Relaxed surfaces of YIr2Si2 (P4/nmm)

Miller indices refer to the conventional cell with roughly a = 4.1 Å, c = 9.8 Å. A slab's termination, or an adsorbate's site, needn't be the most stable one. Unless it was free, the lattice is the bulk crystal's, which may come from another functional.

A (001) slab (8 Ir, 8 Si and 4 Y atoms), relaxed in r2SCAN with the first 10 atoms held:
20
Lattice="4.1079 0 0 0 4.1079 0 0 0 33.7241" pbc="T T F"
Y 1.027 1.027 12.48
Si 3.081 3.081 13.694
Ir 3.081 1.027 14.974
Ir 1.027 3.081 14.974
Si 1.027 1.027 16.255
Y 3.081 3.081 17.469
Ir 1.027 1.027 18.619
Si 3.081 1.027 19.884
Si 1.027 3.081 19.884
Ir 3.081 3.081 21.149
Y 3.081 3.081 7.881
Ir 1.027 1.027 8.776
Si 3.081 1.027 10.06
Si 1.027 3.081 10.06
Ir 3.081 3.081 11.301
Y 1.027 1.027 22.346
Si 3.081 3.081 23.54
Ir 3.081 1.027 24.775
Ir 1.027 3.081 24.775
Si 1.027 1.027 25.941

A (001) slab (16 Ir, 16 Si and 8 Y atoms), relaxed in r2SCAN with the first 22 atoms held:
40
Lattice="5.8094 0 0 0 5.8094 0 0 0 34.9384" pbc="T T F"
Y 1.452 0 12.48
Y 4.357 2.905 12.48
Si 4.357 0 13.694
Si 1.452 2.905 13.694
Ir 0 1.452 14.974
Ir 2.905 1.452 14.974
Ir 0 4.357 14.974
Ir 2.905 4.357 14.974
Si 1.452 0 16.255
Si 4.357 2.905 16.255
Y 4.357 0 17.469
Y 1.452 2.905 17.469
Ir 1.452 0 18.619
Ir 4.357 2.905 18.619
Si 0 1.452 19.884
Si 2.905 1.452 19.884
Si 0 4.357 19.884
Si 2.905 4.357 19.884
Ir 4.357 0 21.149
Ir 1.452 2.905 21.149
Y 1.452 0 22.299
Y 4.357 2.905 22.299
Y 4.357 0 7.947
Ir 1.452 0 8.814
Ir 4.357 2.905 8.814
Si 0.061 1.514 9.997
Si 2.843 1.514 9.997
Si 0.061 4.296 9.997
Si 2.843 4.296 9.997
Ir 4.357 0 11.237
Ir 1.452 2.905 11.355
Si 4.357 0 23.478
Si 1.452 2.905 23.538
Ir 2.922 1.435 24.813
Ir 5.792 1.435 24.813
Ir 2.922 4.375 24.813
Ir 5.792 4.375 24.813
Si 1.452 0 26.07
Si 4.357 2.905 26.07
Y 1.452 2.905 26.858

A (112) slab (20 Ir, 20 Si and 10 Y atoms), relaxed in r2SCAN:
50
Lattice="5.8094 0 0 0 11.409 0 0 0 26.5111" pbc="T T F"
Ir 0 4.861 7.737
Si 0 10.308 7.689
Si 1.339 2.999 8.181
Si 4.47 2.999 8.181
Y 2.905 11.305 8.278
Y 2.905 5.881 8.366
Ir 1.454 8.649 8.448
Ir 4.355 8.649 8.448
Ir 0 1.087 8.571
Si 0 6.852 8.931
Ir 2.905 3.269 9.94
Si 2.905 8.938 10.276
Si 1.401 1.423 10.517
Si 4.409 1.423 10.517
Y 0 4.253 10.664
Y 0 9.971 10.76
Ir 1.453 7.051 10.864
Ir 4.356 7.051 10.864
Ir 2.905 11.069 11.341
Si 2.905 5.186 11.376
Ir 0 1.588 12.483
Si 0 7.386 12.771
Y 2.905 2.57 13.103
Ir 1.441 5.493 13.256
Ir 4.369 5.493 13.256
Si 1.417 11.197 13.256
Si 4.392 11.197 13.256
Y 2.905 8.416 13.408
Si 0 3.6 13.74
Ir 0 9.398 14.028
Si 2.905 5.8 15.135
Ir 2.905 11.326 15.171
Ir 1.453 3.935 15.647
Ir 4.356 3.935 15.647
Y 0 1.015 15.751
Y 0 6.733 15.847
Si 1.401 9.563 15.994
Si 4.409 9.563 15.994
Si 2.905 2.047 16.235
Ir 2.905 7.717 16.571
Si 0 4.133 17.58
Ir 0 9.898 17.94
Ir 1.454 2.337 18.063
Ir 4.355 2.337 18.063
Y 2.905 5.105 18.145
Y 2.905 11.09 18.233
Si 1.339 7.987 18.33
Si 4.47 7.987 18.33
Si 0 0.678 18.822
Ir 0 6.124 18.774

A (103) slab (20 Ir, 20 Si and 10 Y atoms), relaxed in r2SCAN:
50
Lattice="4.1079 0 0 0 15.7572 0 0 0 26.8193" pbc="T T F"
Si 3.081 5.581 7.756
Ir 3.081 3.18 7.857
Si 1.027 10.985 8.04
Ir 1.027 13.375 7.996
Y 1.027 0.768 8.42
Y 3.081 8.605 8.381
Ir 1.027 6.356 8.564
Si 3.081 14.2 8.653
Si 1.027 3.91 8.784
Ir 3.081 11.684 8.998
Si 3.081 2.41 10.076
Ir 1.027 10.105 10.29
Ir 3.081 0.011 10.483
Si 1.027 7.713 10.495
Y 3.081 5.404 10.862
Y 1.027 13.368 10.875
Ir 1.027 3.118 11.085
Si 3.081 10.927 11.258
Si 1.027 0.732 11.517
Ir 3.081 8.501 11.505
Si 3.081 14.819 12.746
Ir 1.027 6.913 12.771
Si 1.027 4.511 13.027
Ir 3.081 12.421 13.081
Y 3.081 2.171 13.336
Y 1.027 10.067 13.484
Ir 1.027 15.574 13.738
Si 3.081 7.727 13.792
Ir 3.081 5.325 14.048
Si 1.027 13.176 14.073
Ir 1.027 3.737 15.315
Si 3.081 11.506 15.303
Si 1.027 1.311 15.561
Ir 3.081 9.12 15.734
Y 3.081 14.627 15.945
Y 1.027 6.834 15.957
Si 3.081 4.525 16.324
Ir 1.027 12.227 16.337
Ir 3.081 2.133 16.529
Si 1.027 9.828 16.743
Ir 1.027 0.554 17.821
Si 3.081 8.328 18.036
Si 1.027 13.795 18.166
Ir 3.081 5.882 18.255
Y 1.027 3.632 18.438
Y 3.081 11.47 18.4
Si 3.081 1.252 18.779
Ir 3.081 14.62 18.823
Ir 1.027 9.058 18.962
Si 1.027 6.657 19.063

A (101) slab (12 Ir, 12 Si and 6 Y atoms), relaxed in r2SCAN:
30
Lattice="4.1079 0 0 0 10.6438 0 0 0 26.6997" pbc="T T F"
Y 3.081 5.906 7.973
Si 3.081 2.744 8.592
Ir 1.027 7.885 8.862
Ir 1.027 3.857 8.973
Si 3.081 9.011 8.964
Ir 3.081 0.647 9.806
Si 1.027 5.913 10.142
Si 1.027 1.792 10.388
Ir 3.081 7.066 10.622
Y 3.081 3.968 11.442
Y 1.027 9.402 11.472
Si 3.081 0.923 12.225
Ir 1.027 6.307 12.467
Ir 1.027 2.029 12.819
Si 3.081 7.528 12.975
Si 1.027 4.247 13.725
Ir 3.081 9.746 13.881
Ir 3.081 5.468 14.233
Si 1.027 0.209 14.475
Y 3.081 2.373 15.227
Y 1.027 7.807 15.258
Ir 1.027 4.709 16.078
Si 3.081 9.983 16.312
Si 3.081 5.862 16.557
Ir 1.027 0.484 16.894
Si 1.027 2.765 17.735
Ir 3.081 7.918 17.727
Ir 3.081 3.891 17.838
Si 1.027 9.031 18.108
Y 1.027 5.869 18.727

A (100) slab (12 Ir, 12 Si and 6 Y atoms), relaxed in r2SCAN:
30
Lattice="4.1079 0 0 0 9.8192 0 0 0 25.5697" pbc="T T F"
Si 1.027 5.056 7.546
Ir 3.081 6.269 7.514
Si 3.081 8.675 7.637
Y 3.081 2.334 7.843
Ir 1.027 9.79 7.872
Ir 1.027 3.683 9.545
Si 3.081 5.003 9.542
Y 1.027 7.335 9.676
Ir 3.081 0.037 9.807
Si 1.027 1.298 9.811
Si 1.027 4.856 11.703
Ir 3.081 6.109 11.694
Y 3.081 2.588 11.781
Si 3.081 8.488 11.793
Ir 1.027 9.796 11.79
Ir 3.081 0.023 13.78
Si 1.027 1.331 13.776
Y 1.027 7.232 13.789
Ir 1.027 3.71 13.876
Si 3.081 4.963 13.867
Si 3.081 8.522 15.758
Ir 1.027 9.782 15.763
Y 3.081 2.484 15.894
Si 1.027 4.816 16.028
Ir 3.081 6.137 16.025
Ir 3.081 0.029 17.698
Y 1.027 7.485 17.727
Si 1.027 1.144 17.933
Si 3.081 4.763 18.024
Ir 1.027 3.55 18.056

A (102) slab (16 Ir, 16 Si and 8 Y atoms), relaxed in r2SCAN with the first 13 atoms held:
40
Lattice="4.1079 0 0 0 12.8029 0 0 0 27.9021" pbc="T T F"
Si 3.081 0.47 12.376
Y 3.081 3.64 12.35
Ir 3.081 6.872 12.376
Ir 3.081 10.985 13.139
Ir 1.027 1.441 13.188
Ir 1.027 5.554 13.951
Y 1.027 8.785 13.977
Si 1.027 11.955 13.951
Si 1.027 3.254 14.705
Si 3.081 6.536 14.773
Y 3.081 1.004 15.501
Ir 3.081 4.236 15.526
Si 3.081 10.637 15.526
Y 1.027 1.203 8.015
Ir 1.027 10.958 7.972
Si 1.027 8.607 8.482
Si 3.081 11.854 8.49
Si 3.081 3.287 9.119
Y 3.081 6.323 9.334
Ir 3.081 9.475 9.281
Ir 1.027 4.168 9.853
Ir 3.081 0.989 9.974
Ir 1.027 8.161 10.85
Y 1.027 11.502 10.812
Si 1.027 1.926 10.867
Si 1.027 5.846 11.559
Si 3.081 9.172 11.639
Ir 3.081 8.338 16.361
Ir 1.027 11.514 16.383
Ir 1.027 2.97 17.079
Y 1.027 6.106 17.069
Si 1.027 9.23 17.205
Si 1.027 0.592 17.872
Si 3.081 3.856 17.93
Ir 3.081 1.518 18.396
Y 3.081 11.182 18.542
Si 3.081 8.02 18.74
Ir 3.081 5.741 19.403
Ir 1.027 8.914 19.535
Si 1.027 6.596 20.103

A (104) slab (20 Ir, 20 Si and 10 Y atoms), relaxed in r2SCAN with the first 15 atoms held:
50
Lattice="4.1079 0 0 0 19.1419 0 0 0 25.9143" pbc="T T F"
Ir 3.081 4.155 11.897
Si 3.081 6.575 11.943
Y 1.027 8.961 11.931
Ir 3.081 11.314 11.864
Si 3.081 13.726 11.897
Y 3.081 16.728 12.916
Si 1.027 19.114 12.905
Ir 1.027 2.392 12.951
Si 1.027 11.963 12.951
Ir 1.027 14.375 12.983
Ir 3.081 0.629 14.004
Si 3.081 3.049 14.05
Y 1.027 5.435 14.039
Ir 3.081 7.788 13.972
Si 3.081 10.2 14.004
Ir 3.081 18.487 7.683
Si 3.081 1.753 7.783
Y 1.027 16.21 7.964
Ir 1.027 2.413 8.684
Si 1.027 7.025 8.745
Si 1.027 19.123 8.698
Y 3.081 4.631 8.796
Ir 1.027 9.394 9.015
Ir 3.081 7.589 9.787
Si 3.081 10.094 9.818
Ir 3.081 14.918 9.763
Si 3.081 17.353 9.757
Y 1.027 12.459 9.938
Si 1.027 3.47 10.788
Ir 1.027 17.915 10.821
Y 3.081 1.131 10.865
Ir 1.027 5.874 10.873
Si 1.027 15.488 10.863
Si 1.027 15.621 15.007
Si 1.027 8.33 15.103
Ir 1.027 10.762 15.09
Y 3.081 13.184 15.055
Ir 1.027 18.048 15.064
Y 1.027 1.925 16.047
Si 3.081 6.648 16.138
Ir 3.081 16.284 16.079
Si 3.081 18.65 16.129
Ir 3.081 4.162 16.152
Y 3.081 9.694 17.015
Si 1.027 4.799 17.068
Si 1.027 12.044 17.113
Ir 1.027 14.507 17.109
Ir 1.027 7.196 17.168
Ir 3.081 12.702 17.961
Si 3.081 15.061 18.093

A (113) slab (20 Ir, 20 Si and 10 Y atoms), relaxed in r2SCAN with the first 19 atoms held:
50
Lattice="5.8094 0 0 2.9047 13.1283 0 0 0 25.8293" pbc="T T F"
Ir 2.905 1.726 10.899
Si 4.357 12.944 11.145
Si 7.262 12.944 11.145
Ir 5.809 11.034 11.391
Y 5.809 2.586 11.662
Si 2.905 7.338 11.995
Ir 1.452 5.416 12.231
Ir 4.357 5.416 12.231
Si 2.905 3.494 12.468
Y 5.809 8.246 12.801
Ir 2.905 12.927 13.071
Si 4.357 11.016 13.318
Si 7.262 11.016 13.318
Ir 2.905 9.106 13.564
Y 2.905 0.658 13.834
Si 5.809 5.41 14.168
Ir 1.452 3.488 14.404
Ir 4.357 3.488 14.404
Si 5.809 1.566 14.64
Si 2.905 11.267 7.854
Ir 4.351 9.453 8.113
Ir 7.268 9.453 8.113
Si 2.905 7.58 8.2
Y 5.809 12.06 8.549
Si 1.731 1.775 8.731
Si 4.078 1.775 8.731
Ir 5.809 0.154 9.116
Ir 5.809 3.31 9.081
Y 2.905 4.596 9.453
Si 5.809 9.229 9.905
Ir 4.355 7.29 10.053
Ir 7.264 7.29 10.053
Si 5.809 5.384 10.242
Y 2.905 10.214 10.617
Y 2.905 6.211 15.038
Ir 5.809 10.855 15.324
Si 4.23 9.017 15.531
Si 7.389 9.017 15.531
Ir 5.809 7.186 15.686
Y 2.905 11.85 15.982
Ir 1.462 1.438 16.449
Ir 4.348 1.438 16.449
Si 2.905 3.35 16.401
Si 5.809 12.742 16.729
Y 5.809 4.094 17.04
Ir 2.905 8.354 17.441
Ir 2.905 5.318 17.694
Si 4.657 6.802 17.868
Si 6.962 6.802 17.868
Y 5.809 9.517 17.942

A (201) slab (24 Ir, 24 Si and 12 Y atoms), relaxed in r2SCAN:
60
Lattice="4.1079 0 0 0 20.0634 0 0 0 27.3626" pbc="T T F"
Si 3.081 4.783 7.76
Ir 1.027 5.974 7.925
Si 1.027 8.335 8.383
Y 3.081 17.339 8.389
Si 3.081 0.511 8.771
Ir 3.081 9.309 8.859
Ir 1.027 19.451 8.889
Ir 3.081 2.922 9.241
Y 1.027 11.604 9.263
Si 3.081 14.345 9.482
Si 1.027 4.212 9.567
Ir 1.027 15.493 9.698
Y 3.081 6.578 10.203
Si 1.027 17.745 10.512
Ir 1.027 8.996 10.783
Ir 3.081 18.975 10.775
Si 3.081 10.237 11.017
Y 1.027 1.395 11.182
Ir 3.081 12.634 11.201
Si 3.081 3.696 11.534
Si 1.027 13.85 11.593
Ir 1.027 4.914 11.88
Y 3.081 16.106 12.133
Si 1.027 7.246 12.451
Ir 3.081 8.537 12.7
Ir 1.027 18.605 12.72
Si 3.081 19.893 12.995
Y 1.027 11.076 13.2
Ir 3.081 2.164 13.444
Si 3.081 13.32 13.573
Si 1.027 3.379 13.79
Ir 1.027 14.535 13.919
Y 3.081 5.623 14.163
Si 1.027 16.87 14.368
Ir 3.081 18.157 14.643
Ir 1.027 8.163 14.662
Si 3.081 9.453 14.912
Y 1.027 0.594 15.229
Ir 3.081 11.785 15.482
Si 3.081 2.849 15.769
Si 1.027 13.003 15.828
Ir 1.027 4.065 16.162
Y 3.081 15.305 16.181
Si 1.027 6.462 16.346
Ir 3.081 7.703 16.579
Ir 1.027 17.787 16.587
Si 3.081 19.017 16.851
Y 1.027 10.121 17.159
Ir 3.081 1.206 17.664
Si 3.081 12.487 17.796
Si 1.027 2.354 17.881
Y 3.081 5.095 18.1
Ir 1.027 13.777 18.121
Ir 1.027 7.39 18.503
Ir 3.081 17.311 18.473
Si 1.027 16.188 18.591
Si 3.081 8.364 18.98
Y 1.027 19.424 18.973
Ir 3.081 10.725 19.437
Si 1.027 11.916 19.603

A (111) slab (16 Ir, 16 Si and 8 Y atoms), relaxed in r2SCAN:
40
Lattice="5.8094 0 0 2.9047 10.2398 0 0 0 26.4416" pbc="T T F"
Si 1.475 3.873 7.797
Si 5.793 0.054 8.121
Y 2.894 1.105 8.49
Ir 5.73 2.366 8.546
Ir 4.35 8.801 9.189
Ir 7.256 8.775 9.185
Ir 2.981 4.795 9.256
Y 5.831 5.948 9.709
Si 2.918 7.06 9.997
Si 1.45 3.173 10.307
Si 4.361 3.176 10.29
Si 5.811 9.472 10.899
Y 5.805 0.41 11.114
Ir 2.891 1.573 11.458
Ir 4.349 7.765 11.849
Ir 7.276 7.756 11.846
Ir 5.822 3.879 12.102
Y 2.91 4.947 12.44
Si 5.813 6.134 12.844
Si 1.382 2.23 13.237
Si 4.428 2.242 13.204
Si 2.902 8.577 13.598
Y 5.805 9.765 14.002
Ir 5.797 0.593 14.34
Ir 4.365 6.947 14.593
Ir 7.247 6.956 14.596
Ir 2.919 2.899 14.983
Y 5.814 4.062 15.328
Si 2.904 5.24 15.542
Si 4.36 1.299 16.135
Si 1.448 1.296 16.152
Si 5.797 7.652 16.444
Y 2.883 8.764 16.732
Ir 5.733 9.917 17.186
Ir 4.364 5.911 17.253
Ir 7.267 5.937 17.256
Ir 5.889 2.106 17.895
Y 2.916 3.367 17.952
Si 5.825 4.418 18.32
Si 4.335 0.599 18.645
